Relaxed point defects in AgCa2TaO6 (P21/m)

Each is one defect in a periodic cell, named by the atoms that it adds and removes. Nearby atoms may have rearranged, and its site needn't be the most stable one. Unless it was free, the lattice is the bulk crystal's, which may come from another functional.

Ag in place of one O atom (Ag9Ca16O47Ta8, charge +1), loosely relaxed in r2SCAN:
80
Lattice="-4.6535 7.5187 -5.758 -4.6535 -7.5187 -5.758 -11.775 0 0.1625" pbc="T T T"
Ag -15.252 0.029 -11.383
O -13.523 -0.339 -10.424
O -19.437 -0.421 -10.306
O -11.171 0.344 -9.439
Ca -9.542 1.88 -9.445
O -16.997 0.345 -9.26
O -7.336 1.878 -9.054
Ca -10.058 -1.801 -8.865
Ca -15.97 -1.886 -8.759
O -13.425 1.878 -8.818
Ta -12.871 -3.752 -8.555
Ta -7.017 -3.758 -8.632
Ta -18.698 0.008 -8.468
Ta -12.872 0.01 -8.522
Ta -18.692 3.748 -8.475
Ta -12.877 3.746 -8.525
O -12.307 -1.877 -8.284
O -18.253 -1.866 -8.165
Ca -15.642 1.868 -8.193
O -8.718 -3.311 -7.789
O -8.774 -0.012 -7.829
O -8.775 3.773 -7.829
O -14.605 -3.412 -7.718
O -14.606 -0.371 -7.732
O -14.608 4.125 -7.729
Ag -9.516 1.889 -6.8
O -6.404 -4.077 -6.718
O -6.351 0.355 -6.734
O -6.362 3.405 -6.731
O -12.301 -4.114 -6.646
O -12.262 0.342 -6.65
O -12.272 3.42 -6.646
O -9.873 -5.637 -5.983
Ca -13.556 -1.891 -6.024
Ca -7.667 -1.932 -6.035
Ca -13.559 5.641 -6.022
Ca -7.676 5.675 -6.043
O -15.694 1.879 -5.904
O -15.779 -5.642 -5.806
Ag -16.431 -3.677 -5.677
Ag -10.557 -0.093 -5.653
Ag -10.604 -3.786 -5.63
Ag -16.402 0.002 -5.595
Ag -16.41 3.753 -5.598
Ag -10.576 3.853 -5.637
O -5.374 -1.843 -5.415
O -5.381 5.596 -5.412
Ca -13.392 -5.649 -5.27
Ca -7.671 -5.646 -5.344
O -11.353 -1.99 -5.263
Ca -13.38 1.874 -5.227
Ca -7.214 1.872 -5.166
O -11.351 5.754 -5.247
O -8.879 -3.416 -4.661
O -8.786 -0.319 -4.692
O -8.801 4.08 -4.686
O -14.69 -0.323 -4.605
O -14.702 4.079 -4.602
O -14.783 -3.343 -4.546
O -6.521 -4.101 -3.686
O -6.448 3.395 -3.551
O -12.338 -4.131 -3.491
O -12.382 0.375 -3.461
O -6.444 0.36 -3.55
O -12.384 3.399 -3.467
Ca -5.403 -1.963 -3.107
O -8.757 1.877 -3.079
O -2.924 1.877 -3.059
Ca -11.305 -1.874 -3.016
Ta -2.357 -0.009 -2.873
Ta -8.216 -0.013 -2.795
O -7.654 -1.887 -2.524
Ca -5.155 1.875 -2.462
O -13.583 -1.899 -2.419
Ca -11.003 1.879 -2.405
O -4.062 -0.458 -2.039
O -9.951 -0.354 -1.965
O -1.758 0.306 -0.957
O -7.638 0.357 -0.894
Ag -11.783 -0.088 0.087

Ag in place of one O atom (Ag9Ca16O47Ta8, charge +3), loosely relaxed in r2SCAN:
80
Lattice="-4.6535 7.5187 -5.758 -4.6535 -7.5187 -5.758 -11.775 0 0.1625" pbc="T T T"
Ag -21.019 -0.016 -11.323
O -13.523 -0.352 -10.405
O -19.318 -0.39 -10.311
O -11.123 0.3 -9.452
O -17.013 0.404 -9.161
Ca -10.058 -1.848 -8.905
O -13.405 1.856 -8.837
O -7.559 1.886 -8.843
Ca -15.966 -1.818 -8.724
Ta -7.007 -3.778 -8.565
Ta -12.831 -0.001 -8.592
Ta -7.011 -0.023 -8.527
Ta -7.016 3.721 -8.373
Ca -9.854 1.849 -8.325
O -12.304 -1.889 -8.241
O -18.232 -1.895 -8.15
Ca -15.575 1.754 -8.058
O -8.791 -3.419 -7.903
O -14.712 4.034 -7.859
O -8.747 4.159 -7.906
O -14.671 -3.464 -7.788
O -8.747 -0.357 -7.782
O -14.513 -0.337 -7.619
O -12.077 0.559 -6.764
O -12.216 -4.245 -6.745
O -6.582 -4.125 -6.693
O -6.368 0.336 -6.7
O -6.235 3.251 -6.737
O -12.282 3.51 -6.682
Ca -7.728 -1.937 -6.077
Ca -13.556 5.604 -6.06
O -9.873 -5.66 -5.988
O -9.755 1.976 -6.034
Ca -7.596 5.776 -5.989
O -15.66 -5.633 -5.888
Ag -14.059 -3.564 -5.885
O -15.653 1.79 -5.779
Ag -10.55 -3.769 -5.701
Ag -4.771 -3.793 -5.75
Ca -13.239 -1.032 -5.709
Ag -4.716 -0.072 -5.669
Ag -10.417 0.081 -5.724
Ag -10.555 3.815 -5.693
Ag -10.548 7.484 -5.674
Ag -16.339 3.704 -5.524
O -5.469 -1.922 -5.409
O -11.122 -1.837 -5.374
O -5.281 5.596 -5.438
Ca -7.582 -5.672 -5.332
Ca -7.511 1.793 -5.304
O -11.29 5.642 -5.275
Ca -13.356 -6.063 -5.174
Ca -13.345 2.089 -5.192
O -8.85 -3.459 -4.733
O -8.752 -0.295 -4.719
O -8.854 4.194 -4.7
O -14.632 4.069 -4.622
O -14.987 -0.653 -4.351
O -13.102 -3.809 -4.103
O -12.504 0.237 -3.714
O -6.488 3.394 -3.682
O -6.52 -4.133 -3.643
O -6.468 0.381 -3.561
O -12.386 3.373 -3.458
Ca -11.303 -1.806 -3.066
Ca -5.45 -1.787 -3.117
O -2.878 1.834 -3.125
O -8.774 1.906 -3.092
Ta -8.166 3.788 -2.923
Ta -8.245 -3.763 -2.84
Ta -8.22 0.023 -2.804
Ta -2.392 -0.025 -2.791
O -7.744 -1.88 -2.609
Ca -11.062 1.788 -2.467
Ca -5.136 1.9 -2.52
O -13.538 -1.924 -2.276
O -9.973 -0.328 -1.996
O -4.062 -0.372 -1.891
O -1.617 0.377 -0.997
O -7.589 0.234 -0.919

Ag in place of one O atom (Ag9Ca16O47Ta8, charge +5), loosely relaxed in r2SCAN:
80
Lattice="-4.6535 7.5187 -5.758 -4.6535 -7.5187 -5.758 -11.775 0 0.1625" pbc="T T T"
Ag -21.014 -0.004 -11.288
O -13.536 -0.347 -10.388
O -19.304 -0.37 -10.304
O -11.107 0.243 -9.448
O -16.995 0.426 -9.176
Ca -10.034 -1.87 -8.873
Ca -15.93 -1.758 -8.788
O -13.38 1.837 -8.813
O -7.536 1.895 -8.828
Ta -12.822 -0.024 -8.575
Ta -6.991 -0.012 -8.526
Ta -7.053 3.749 -8.384
Ca -9.862 1.822 -8.331
O -18.181 -1.887 -8.19
O -12.305 -1.922 -8.224
Ca -15.559 1.727 -8.03
O -14.731 -3.515 -7.913
O -14.701 4.015 -7.869
O -8.777 4.154 -7.932
O -8.703 -3.468 -7.827
O -8.719 -0.372 -7.776
O -14.496 -0.367 -7.593
O -6.234 3.268 -6.751
O -12.333 -4.226 -6.705
O -6.614 -4.05 -6.719
O -6.34 0.322 -6.697
O -12.072 0.52 -6.747
O -12.241 3.482 -6.719
Ca -7.745 -1.924 -6.067
Ca -13.536 5.626 -6.07
O -9.942 -5.65 -6.003
Ag -14.208 -3.612 -6.045
O -9.74 1.961 -6.048
Ca -7.556 5.817 -5.965
O -15.75 -5.569 -5.813
O -15.661 1.786 -5.751
Ag -10.609 -3.767 -5.663
Ca -13.213 -1.112 -5.68
Ag -10.409 0.078 -5.713
Ag -10.526 3.799 -5.721
Ag -10.55 7.481 -5.687
Ag -4.716 -0.081 -5.638
Ag -4.943 -3.808 -5.532
Ag -16.355 3.705 -5.545
Ca -7.653 -5.701 -5.357
O -5.263 5.597 -5.419
O -5.525 -1.904 -5.288
O -11.095 -1.839 -5.327
Ca -7.494 1.783 -5.326
O -11.265 5.626 -5.328
Ca -13.339 -6.042 -5.169
Ca -13.317 2.032 -5.245
O -8.867 -3.503 -4.756
O -8.751 -0.29 -4.709
O -8.814 4.191 -4.741
O -14.664 4.097 -4.62
O -14.97 -0.649 -4.342
O -13.349 -3.676 -4.23
O -6.525 -4.15 -3.725
O -12.475 0.226 -3.717
O -6.435 3.392 -3.63
O -6.458 0.384 -3.54
O -12.329 3.368 -3.508
O -8.758 1.909 -3.106
O -2.795 1.854 -3.144
Ca -11.271 -1.776 -3.021
Ca -5.474 -1.725 -3.007
Ta -8.15 3.782 -2.985
Ta -8.258 -3.775 -2.846
Ta -8.219 0.031 -2.807
Ta -2.355 -0.016 -2.789
Ta -14.046 3.773 -2.768
O -7.774 -1.889 -2.625
Ca -11.063 1.765 -2.455
Ca -5.064 1.872 -2.535
O -13.518 -1.917 -2.263
O -9.963 -0.293 -1.948
O -4.029 -0.315 -1.873
O -1.594 0.393 -0.984
O -7.591 0.226 -0.915

Ag in place of one O atom (Ag9Ca16O47Ta8, charge +2, atomic moments summing to 0.9 μB), loosely relaxed in r2SCAN:
80
Lattice="-4.6535 7.5187 -5.758 -4.6535 -7.5187 -5.758 -11.775 0 0.1625" pbc="T T T"
Ag -20.986 -0.035 -11.323
O -13.516 -0.354 -10.415
O -19.288 -0.407 -10.308
O -11.13 0.31 -9.452
O -17.005 0.396 -9.156
Ca -10.072 -1.843 -8.919
O -7.548 1.885 -8.853
O -13.414 1.86 -8.848
Ca -15.977 -1.839 -8.707
Ta -12.838 0.003 -8.595
Ta -7.014 -3.786 -8.545
Ta -7.006 -0.024 -8.522
Ta -6.997 3.719 -8.381
O -12.315 -1.882 -8.256
Ca -9.835 1.849 -8.338
O -18.239 -1.894 -8.127
Ca -15.582 1.762 -8.061
O -8.813 -3.403 -7.935
O -14.704 4.046 -7.871
O -8.741 4.159 -7.932
O -14.674 -3.469 -7.8
O -8.756 -0.353 -7.801
O -14.519 -0.333 -7.627
O -12.175 -4.252 -6.774
O -12.091 0.556 -6.764
O -6.588 -4.168 -6.731
O -6.382 0.361 -6.701
O -6.231 3.247 -6.743
O -12.273 3.509 -6.695
Ca -7.718 -1.934 -6.082
O -9.757 1.974 -6.05
Ca -13.549 5.598 -6.065
O -9.858 -5.667 -5.995
Ca -7.59 5.759 -5.991
O -15.636 -5.665 -5.841
Ag -14.089 -3.55 -5.846
O -15.634 1.802 -5.795
Ag -10.532 -3.772 -5.723
Ca -13.263 -1.034 -5.708
Ag -4.733 -0.055 -5.65
Ag -10.421 0.082 -5.732
Ag -10.545 3.814 -5.69
Ag -10.546 7.481 -5.678
Ag -4.818 -3.823 -5.596
Ag -16.328 3.705 -5.529
O -5.498 -1.888 -5.385
O -11.127 -1.831 -5.397
O -5.284 5.587 -5.439
Ca -7.571 -5.689 -5.346
Ca -7.523 1.817 -5.295
O -11.285 5.641 -5.264
Ca -13.352 -6.05 -5.164
Ca -13.343 2.103 -5.193
O -8.841 -3.448 -4.733
O -8.754 -0.298 -4.726
O -8.84 4.173 -4.708
O -14.624 4.073 -4.634
O -15.005 -0.679 -4.325
O -13.034 -3.826 -4.07
O -6.515 -4.149 -3.652
O -12.51 0.246 -3.724
O -6.511 3.395 -3.698
O -6.478 0.403 -3.544
O -12.395 3.379 -3.473
O -2.897 1.831 -3.15
Ca -11.31 -1.813 -3.089
Ca -5.434 -1.758 -3.113
O -8.8 1.896 -3.092
Ta -8.179 3.779 -2.883
Ta -8.241 -3.76 -2.849
Ta -8.233 0.024 -2.807
Ta -2.39 -0.017 -2.787
O -7.733 -1.879 -2.616
Ca -5.147 1.926 -2.525
Ca -11.087 1.814 -2.411
O -13.535 -1.92 -2.278
O -9.981 -0.343 -2.006
O -4.054 -0.365 -1.869
O -1.585 0.383 -1.015
O -7.599 0.227 -0.915

Ag in place of one O atom (Ag9Ca16O47Ta8, charge +4, atomic moments summing to 0.9 μB), loosely relaxed in r2SCAN:
80
Lattice="-4.6535 7.5187 -5.758 -4.6535 -7.5187 -5.758 -11.775 0 0.1625" pbc="T T T"
Ag -21.015 -0.016 -11.3
O -13.543 -0.354 -10.382
O -19.307 -0.384 -10.305
O -11.118 0.258 -9.441
O -17.002 0.423 -9.171
Ca -10.046 -1.862 -8.883
Ca -15.941 -1.774 -8.758
O -13.382 1.847 -8.819
O -7.544 1.893 -8.83
Ta -12.827 -0.015 -8.573
Ta -6.997 -0.013 -8.527
Ta -7.051 3.745 -8.381
Ca -9.856 1.828 -8.338
O -18.2 -1.892 -8.18
O -12.309 -1.91 -8.227
Ca -15.562 1.742 -8.048
O -14.712 -3.497 -7.878
O -14.694 4.032 -7.883
O -8.776 4.161 -7.918
O -8.73 -3.45 -7.847
O -8.729 -0.369 -7.781
O -14.506 -0.349 -7.592
O -6.232 3.257 -6.755
O -12.308 -4.226 -6.709
O -6.631 -4.104 -6.738
O -6.347 0.324 -6.7
O -12.078 0.529 -6.743
O -12.246 3.491 -6.718
Ca -7.721 -1.928 -6.07
O -9.741 1.965 -6.052
Ca -13.54 5.62 -6.072
O -9.93 -5.653 -5.987
Ag -14.176 -3.588 -5.992
Ca -7.571 5.813 -5.97
O -15.71 -5.612 -5.831
O -15.653 1.793 -5.774
Ag -10.595 -3.766 -5.673
Ca -13.226 -1.088 -5.679
Ag -4.708 -0.073 -5.651
Ag -10.408 0.08 -5.716
Ag -10.53 3.803 -5.715
Ag -10.56 7.48 -5.674
Ag -4.869 -3.815 -5.548
Ag -16.353 3.704 -5.543
O -5.276 5.591 -5.422
Ca -7.635 -5.707 -5.345
O -5.495 -1.905 -5.335
O -11.106 -1.835 -5.338
Ca -7.496 1.787 -5.32
O -11.275 5.625 -5.302
Ca -13.359 -6.047 -5.172
Ca -13.324 2.053 -5.236
O -8.859 -3.488 -4.757
O -8.743 -0.293 -4.718
O -8.819 4.186 -4.731
O -14.656 4.091 -4.633
O -14.982 -0.659 -4.329
O -13.274 -3.711 -4.189
O -6.517 -4.152 -3.727
O -12.482 0.235 -3.707
O -6.451 3.394 -3.635
O -6.457 0.396 -3.538
O -12.348 3.357 -3.493
O -2.834 1.847 -3.163
Ca -5.445 -1.722 -3.058
O -8.763 1.905 -3.103
Ca -11.29 -1.779 -3.034
Ta -8.161 3.782 -2.963
Ta -8.244 -3.768 -2.856
Ta -8.215 0.026 -2.812
Ta -2.366 -0.01 -2.79
Ta -14.066 3.76 -2.75
O -7.743 -1.887 -2.629
Ca -5.087 1.882 -2.518
Ca -11.06 1.771 -2.442
O -13.532 -1.915 -2.257
O -9.959 -0.315 -1.971
O -4.038 -0.315 -1.865
O -1.602 0.389 -0.985
O -7.6 0.22 -0.912

Ag in place of one Ca atom (Ag9Ca15O48Ta8, charge +1), relaxed in r2SCAN:
80
Lattice="-4.6535 7.5187 -5.758 -4.6535 -7.5187 -5.758 -11.775 0 0.1625" pbc="T T T"
O -13.465 -0.354 -10.445
O -19.335 -0.306 -10.387
O -11.155 0.327 -9.53
O -17.042 0.405 -9.279
O -11.055 3.054 -9.043
Ca -10.074 -1.944 -8.945
O -7.544 1.914 -8.863
Ca -16.018 -1.944 -8.792
O -13.485 1.848 -8.802
Ta -7.015 -3.759 -8.611
Ta -12.989 -0.022 -8.517
Ta -18.738 0.063 -8.504
Ta -12.862 3.722 -8.514
O -12.313 -1.868 -8.327
Ag -10.013 1.466 -8.331
O -18.314 -1.832 -8.189
Ca -15.726 1.937 -8.191
O -8.891 -0.216 -7.927
O -8.734 -3.368 -7.767
O -14.657 -0.422 -7.756
O -8.64 4.314 -7.76
O -14.571 -3.399 -7.74
O -14.57 4.083 -7.712
O -6.409 0.335 -6.751
O -6.334 3.419 -6.76
O -12.218 -4.075 -6.672
O -6.4 -4.081 -6.696
O -12.268 0.338 -6.693
O -12.311 3.493 -6.581
O -9.805 1.917 -6.209
Ca -7.637 -1.889 -6.077
Ca -7.62 5.669 -6.108
O -9.826 -5.653 -6.023
O -15.689 -5.624 -5.953
Ca -13.514 -1.928 -5.994
Ca -13.548 5.651 -6.014
O -15.722 1.863 -5.907
Ag -10.485 -3.766 -5.688
Ag -4.659 -3.773 -5.74
Ag -10.533 0.02 -5.703
Ag -4.677 -0.011 -5.741
Ag -10.514 3.779 -5.749
Ag -10.535 7.507 -5.685
Ag -16.417 3.758 -5.594
O -5.323 5.65 -5.466
Ca -7.545 -5.685 -5.355
O -5.377 -1.904 -5.391
Ca -7.537 1.905 -5.387
Ca -13.401 -5.593 -5.265
O -11.199 -1.872 -5.348
O -11.238 5.638 -5.321
Ca -13.429 1.902 -5.227
O -8.728 -3.468 -4.664
O -8.803 -0.304 -4.747
O -8.795 4.073 -4.729
O -14.713 -3.424 -4.62
O -14.715 -0.347 -4.626
O -14.723 4.125 -4.583
O -12.363 0.43 -3.581
O -6.466 0.361 -3.624
O -6.462 3.401 -3.62
O -12.377 -4.084 -3.543
O -12.378 3.455 -3.453
O -2.878 1.904 -3.155
Ca -11.29 -1.912 -3.063
Ca -5.347 -1.806 -3.105
O -8.753 1.87 -3.072
Ta -2.371 -3.743 -2.869
Ta -8.2 -0.009 -2.831
Ta -8.206 3.762 -2.837
O -7.616 -1.927 -2.658
Ta -14.067 0.006 -2.73
Ca -5.123 1.866 -2.556
O -13.512 -1.847 -2.491
Ca -11.006 1.89 -2.47
O -4.03 -0.289 -2.062
O -9.915 -0.42 -2.022
O -1.673 0.367 -1.013
O -7.604 0.298 -0.919
Ag -11.74 0.023 0.143

Ca in place of one O atom (Ag8Ca17O47Ta8, charge +2), loosely relaxed in r2SCAN:
80
Lattice="-4.6535 7.5187 -5.758 -4.6535 -7.5187 -5.758 -11.775 0 0.1625" pbc="T T T"
Ag -9.375 -0.07 -11.382
O -13.501 -0.32 -10.486
O -19.673 -0.599 -9.98
O -16.987 0.603 -9.473
O -11.02 0.239 -9.328
Ca -10.124 -2.027 -8.976
Ca -15.632 -2.105 -8.934
O -13.289 1.823 -8.832
O -7.554 1.785 -8.761
Ta -12.825 -0.069 -8.594
Ta -18.45 0 -8.603
Ta -6.974 3.71 -8.599
O -17.902 -1.876 -8.468
Ta -12.785 3.714 -8.476
O -12.363 -1.98 -8.398
Ca -9.879 2.026 -8.411
Ca -15.513 1.934 -8.317
O -8.485 -3.044 -7.868
O -14.573 -0.397 -7.782
O -8.752 4.137 -7.834
O -14.537 4.072 -7.728
O -14.545 -3.641 -7.574
O -6.262 -4.155 -6.841
O -6.446 0.134 -6.831
O -12.021 3.117 -6.805
O -12.176 -4.097 -6.727
O -12.178 0.169 -6.689
O -6.422 3.399 -6.699
Ag -10.324 4.811 -6.563
O -9.455 1.265 -6.372
O -9.727 -5.614 -6.151
Ca -13.521 -1.936 -6.071
O -15.793 1.827 -6.053
Ca -7.66 5.647 -6.067
Ca -13.674 5.694 -5.97
Ca -7.514 -2.172 -5.927
Ag -10.431 -0.349 -5.808
Ag -10.614 -7.363 -5.697
Ag -10.496 -3.822 -5.705
Ag -16.394 -0.077 -5.733
O -15.709 -5.749 -5.65
Ag -16.366 -3.828 -5.594
O -5.237 -1.937 -5.575
Ag -16.438 3.701 -5.635
O -5.413 5.559 -5.479
Ca -7.536 -5.64 -5.361
Ca -13.39 -5.416 -5.355
Ca -13.558 1.744 -5.388
Ca -7.406 1.692 -5.418
O -11.317 -2.044 -5.274
O -11.496 5.953 -5.286
Ca -10.608 2.563 -5.003
O -8.82 -3.567 -4.673
O -14.684 -0.318 -4.69
O -14.668 3.988 -4.688
O -14.692 -3.466 -4.567
O -8.852 -0.696 -4.641
O -9.059 4.16 -4.535
O -6.479 -3.974 -3.801
O -6.538 0.289 -3.685
O -12.348 0.391 -3.634
O -12.25 3.29 -3.578
O -6.485 3.273 -3.636
O -12.385 -4.147 -3.453
Ca -5.367 -1.771 -3.351
O -8.964 1.775 -3.318
O -2.845 1.907 -3.131
Ca -11.28 -1.941 -3.027
Ta -8.23 3.638 -2.867
Ta -8.273 -0.058 -2.819
Ta -14.057 -0.014 -2.753
Ta -13.999 3.778 -2.804
Ca -5.126 1.737 -2.635
O -13.563 -1.901 -2.458
O -7.642 -1.891 -2.427
O -4.032 -0.355 -2.176
Ca -11.177 1.7 -2.139
O -9.98 -0.401 -1.908
O -1.606 0.384 -1.073
O -7.635 0.539 -1.02

Ca in place of one O atom (Ag8Ca17O47Ta8, charge +4), loosely relaxed in r2SCAN:
80
Lattice="-4.6535 7.5187 -5.758 -4.6535 -7.5187 -5.758 -11.775 0 0.1625" pbc="T T T"
O -13.444 -0.296 -10.452
O -19.39 -0.145 -10.377
Ca -9.22 1.845 -9.77
O -11.109 0.429 -9.361
O -17.145 0.619 -9.292
Ca -10.019 -1.725 -8.926
Ca -15.888 -1.979 -8.78
O -13.343 1.873 -8.688
Ta -12.899 -0.05 -8.578
Ta -18.646 -0.105 -8.461
O -18.16 -1.883 -8.284
O -12.239 -1.859 -8.271
Ca -15.608 1.888 -8.193
O -8.639 0.374 -8.065
O -8.62 3.354 -8.116
O -8.666 -3.158 -7.807
O -14.607 -0.397 -7.778
O -14.596 4.141 -7.76
O -14.518 -3.439 -7.743
Ca -10.599 1.875 -7.569
O -6.404 -4.045 -6.762
O -6.366 0.293 -6.76
O -6.349 3.38 -6.791
O -12.132 -4.109 -6.728
O -12.196 0.36 -6.656
O -12.197 3.381 -6.651
O -15.738 -5.656 -6.098
O -9.787 -5.647 -6.068
Ca -7.56 -1.98 -5.991
Ca -13.53 -1.93 -6.024
Ca -13.546 5.662 -6.02
Ca -7.571 5.728 -6.001
O -15.713 1.859 -5.918
Ag -16.367 -3.714 -5.836
Ag -10.483 -3.779 -5.701
Ag -16.415 -0.012 -5.597
Ag -16.422 3.726 -5.599
Ca -13.305 -5.636 -5.466
Ag -10.587 -0.094 -5.506
Ag -10.593 3.839 -5.502
O -5.294 5.626 -5.465
O -5.278 -1.907 -5.449
Ca -7.6 1.848 -5.446
O -10.008 1.874 -5.376
Ca -7.583 -5.643 -5.34
O -11.262 -1.964 -5.317
Ca -13.427 1.865 -5.278
O -11.275 5.712 -5.299
O -8.79 -3.474 -4.689
O -8.818 -0.441 -4.675
O -8.825 4.191 -4.674
O -14.69 -3.642 -4.648
O -14.692 -0.349 -4.635
O -14.706 4.078 -4.633
O -6.433 0.276 -3.718
O -6.429 3.478 -3.732
O -12.399 -4.25 -3.57
O -6.458 -4.207 -3.603
O -12.41 0.323 -3.477
O -12.404 3.395 -3.49
Ca -5.356 -2.064 -3.16
O -3.019 1.872 -3.071
Ca -11.257 -1.827 -3.032
O -8.567 1.868 -3.028
Ta -2.402 0.027 -2.902
Ta -2.388 3.716 -2.906
Ta -8.242 -3.724 -2.817
Ta -8.122 -0.038 -2.828
Ta -8.121 3.772 -2.838
Ta -13.96 -3.677 -2.717
Ca -10.883 1.857 -2.68
Ca -5.286 1.873 -2.584
O -13.542 -1.899 -2.471
O -7.573 -1.919 -2.509
O -4.034 -0.606 -2.052
O -9.873 -0.362 -1.997
O -7.502 0.325 -0.951
O -1.773 0.277 -1
Ag -11.731 -0.082 -0.097
Ag -5.84 0.007 0.064

Ca in place of one O atom (Ag8Ca17O47Ta8, charge +3, atomic moments summing to 0.9 μB), loosely relaxed in r2SCAN:
80
Lattice="-4.6535 7.5187 -5.758 -4.6535 -7.5187 -5.758 -11.775 0 0.1625" pbc="T T T"
Ag -9.367 -0.071 -11.387
O -13.497 -0.293 -10.487
O -19.646 -0.581 -10.015
O -16.974 0.59 -9.48
O -11.023 0.227 -9.334
Ca -10.133 -2.029 -8.965
Ca -15.668 -2.105 -8.888
O -13.245 1.845 -8.77
O -7.572 1.783 -8.752
Ta -12.821 -0.063 -8.586
Ta -18.45 0.009 -8.613
Ta -6.988 3.7 -8.583
O -17.936 -1.88 -8.466
Ta -12.767 3.751 -8.519
O -12.385 -1.977 -8.408
Ca -9.914 2.03 -8.395
Ca -15.5 1.944 -8.332
O -8.505 -3.087 -7.872
O -14.574 -0.38 -7.784
O -8.795 4.134 -7.791
O -14.499 4.095 -7.73
O -14.553 -3.638 -7.583
O -6.259 -4.165 -6.855
O -12.187 -4.103 -6.75
O -6.442 0.136 -6.839
O -11.887 3.188 -6.842
O -12.169 0.166 -6.676
O -6.428 3.411 -6.687
Ag -10.294 4.824 -6.477
O -9.449 1.23 -6.374
O -9.739 -5.615 -6.137
Ca -13.538 -1.936 -6.058
O -15.795 1.828 -6.071
Ca -7.585 5.704 -6.078
Ca -13.695 5.685 -5.987
Ca -7.51 -2.178 -5.949
Ag -10.422 -0.376 -5.805
Ag -10.599 -7.365 -5.703
O -15.715 -5.747 -5.654
Ag -10.515 -3.824 -5.706
Ag -16.401 -0.072 -5.744
Ag -16.376 -3.83 -5.597
O -5.241 -1.934 -5.601
Ag -16.437 3.693 -5.637
O -5.379 5.554 -5.464
Ca -7.524 -5.646 -5.375
Ca -13.4 -5.421 -5.357
Ca -13.571 1.737 -5.391
Ca -7.403 1.692 -5.43
O -11.331 -2.057 -5.262
O -11.484 5.929 -5.285
Ca -10.616 2.497 -4.99
O -8.834 -3.57 -4.673
O -14.705 -0.323 -4.681
O -14.662 3.968 -4.708
O -8.841 -0.717 -4.631
O -9.107 4.174 -4.578
O -14.722 -3.463 -4.545
O -6.475 -3.954 -3.85
O -6.525 0.297 -3.693
O -12.355 0.373 -3.61
O -12.26 3.279 -3.594
O -6.504 3.292 -3.65
O -12.407 -4.146 -3.434
Ca -5.333 -1.772 -3.372
O -8.953 1.781 -3.325
O -2.859 1.893 -3.137
Ca -11.301 -1.931 -3.007
Ta -8.241 3.649 -2.88
Ta -8.252 -0.054 -2.832
Ta -14.075 -0.014 -2.756
Ta -14.008 3.765 -2.814
Ca -5.139 1.758 -2.634
O -13.597 -1.907 -2.453
O -7.573 -1.877 -2.394
O -4.046 -0.362 -2.129
Ca -11.174 1.701 -2.14
O -9.955 -0.398 -1.915
O -1.629 0.352 -1.051
O -7.618 0.535 -1.015

Ca in place of one Ag atom (Ag7Ca17O48Ta8, charge -1), relaxed in r2SCAN:
80
Lattice="-4.6535 7.5187 -5.758 -4.6535 -7.5187 -5.758 -11.775 0 0.1625" pbc="T T T"
Ca -9.332 0.019 -11.465
O -13.441 -0.343 -10.516
O -19.195 -0.43 -10.289
O -11.042 0.377 -9.533
O -16.942 0.398 -9.142
O -7.54 1.88 -8.952
Ca -9.995 -1.979 -8.911
O -13.356 1.876 -8.872
Ca -15.964 -1.818 -8.809
Ta -12.79 -0.008 -8.643
Ta -18.729 -0.009 -8.5
O -12.234 -1.883 -8.362
Ca -9.773 1.88 -8.284
O -18.186 -1.893 -8.157
Ca -15.599 1.913 -8.22
O -8.687 -3.431 -7.755
O -14.587 -3.302 -7.787
O -14.493 -0.369 -7.826
O -8.711 -0.37 -7.824
O -14.605 4.104 -7.766
O -8.728 4.112 -7.845
O -6.276 -4.122 -6.785
O -12.176 0.374 -6.76
O -6.417 3.329 -6.754
O -6.422 0.309 -6.659
O -12.269 3.408 -6.653
O -12.281 -4.066 -6.647
Ca -13.536 -1.834 -6.07
Ca -7.648 -1.822 -6.119
Ca -7.655 5.601 -6.134
O -9.843 -5.637 -6.015
O -15.698 1.854 -5.959
O -9.816 1.874 -5.998
Ca -13.556 5.568 -5.983
O -15.627 -5.467 -5.945
Ag -10.542 -3.746 -5.685
Ag -10.536 0.001 -5.678
Ag -10.539 3.749 -5.668
Ag -4.724 3.674 -5.739
Ag -16.35 -3.67 -5.622
Ag -16.427 0.001 -5.6
Ca -7.537 -5.554 -5.382
O -11.259 -1.871 -5.353
O -5.38 -1.852 -5.403
O -5.449 5.468 -5.408
Ca -7.539 1.836 -5.287
O -11.242 5.638 -5.342
Ca -13.422 -5.604 -5.225
Ca -13.428 1.821 -5.242
O -8.808 -3.407 -4.705
O -14.657 -0.308 -4.703
O -8.8 4.073 -4.707
O -14.661 -3.326 -4.601
O -8.891 -0.368 -4.607
O -14.8 4.125 -4.571
O -6.473 -4.1 -3.594
O -6.491 3.307 -3.565
O -12.385 3.42 -3.595
O -12.353 -4.113 -3.509
O -12.37 0.363 -3.544
O -6.579 0.373 -3.538
O -2.892 1.892 -3.208
Ca -11.312 -1.872 -3.062
Ca -5.476 -1.91 -3.142
O -8.842 1.886 -2.998
Ta -2.35 0.008 -2.859
Ta -8.212 -3.757 -2.799
Ta -8.215 3.76 -2.799
Ta -14.101 -3.76 -2.718
Ta -8.285 0.01 -2.719
Ta -14.097 3.757 -2.72
O -7.717 -1.873 -2.488
Ca -5.113 1.818 -2.548
O -13.544 -1.881 -2.405
Ca -11.085 1.953 -2.437
O -4.136 -0.397 -2.214
O -10.03 -0.368 -1.84
O -1.875 0.441 -1.077
O -7.635 0.346 -0.845
Ag -5.886 0 0.079
